Relaxed point defects in Cs2ZrGe3O9 (P63/m)

Each is one defect in a periodic cell, named by the atoms that it adds and removes. Nearby atoms may have rearranged, and its site needn't be the most stable one. Unless it was free, the lattice is the bulk crystal's, which may come from another functional.

One O vacancy (Cs12Ge18O53Zr6), relaxed in r2SCAN:
89
Lattice="0 0 10.7137 11.0678 6.39 0 -11.0678 6.39 0" pbc="T T T"
Cs -0.041 4.279 0.538
Cs 7.382 4.273 0.647
Cs 3.693 10.633 0.655
O -1.048 1.324 1.215
O 3.059 4.787 1.189
O -9.361 6.643 1.172
O -1.994 6.608 1.247
O 5.374 6.662 1.221
O 2.616 7.727 1.191
O -4.735 7.78 1.171
O -0.621 11.174 1.182
O -4.352 4.846 1.297
Ge -5.619 7.928 2.621
Ge -1.905 1.517 2.69
O 2.108 2.653 2.685
O -2.416 3.232 2.65
O 4.932 3.241 2.727
Ge -4.021 3.967 2.736
Ge 3.316 3.973 2.679
O -7.042 6.884 2.679
O 0.349 6.875 2.722
O 7.712 6.89 2.706
Ge -8.794 7.28 2.665
Ge -1.39 7.273 2.71
Ge 5.964 7.288 2.708
Ge 1.786 7.915 2.684
O -1.571 9.034 2.708
O 1.252 9.623 2.694
Ge -0.361 10.361 2.675
O 5.816 9.059 2.768
O -9.369 6.618 4.144
O -4.753 7.713 4.122
O -0.651 11.209 4.143
O -1.053 1.358 4.175
O 3.025 4.808 4.153
O -1.972 6.627 4.211
O 5.387 6.605 4.179
O 2.668 7.754 4.152
O -4.192 4.753 4.273
Cs 0.051 4.221 4.704
Cs 7.387 4.295 4.729
Cs 3.696 10.636 4.737
Zr -3.724 6.489 5.306
Zr -11.058 6.392 5.363
Zr 3.669 6.382 5.373
Cs 3.637 2.143 6
Cs 7.373 8.439 6.018
Cs 0.022 8.52 6.004
O 1.97 6.149 6.543
O 1.078 11.409 6.532
O 0.637 1.574 6.564
O 4.716 5.025 6.572
O -5.25 6.102 6.618
O 9.388 6.133 6.565
O -3.027 7.965 6.564
O 4.331 7.966 6.568
Ge -1.972 5.011 7.809
O -1.325 3.222 7.892
O -7.674 5.885 7.95
Ge 0.259 2.472 8
O -5.772 3.712 8.036
O 1.529 3.743 8.016
Ge 5.6 4.847 8.036
Ge 1.34 5.511 8.026
Ge 8.79 5.478 8.038
O 7.045 5.873 7.994
Ge -3.32 8.801 8.049
Ge 4.069 8.797 8.05
O -4.935 9.525 7.999
O -2.101 10.106 8.027
Ge 1.939 11.258 8.013
Ge -5.939 5.472 8.071
O -0.372 5.929 8.091
O 2.464 9.547 8.059
O 0.523 1.624 9.489
O 4.786 5.025 9.54
O -2.639 5.074 9.492
O 2.039 6.147 9.478
O 9.348 6.114 9.533
O -3.061 7.98 9.531
O 4.363 7.975 9.529
O 1.089 11.477 9.49
O -5.418 6.125 9.569
Cs 3.635 2.138 10.036
Cs -3.633 2.166 10.073
Cs 0.006 8.501 10.069
Zr -0.003 0.012 10.694
Zr -3.651 6.345 10.702
Zr 3.69 6.383 10.705
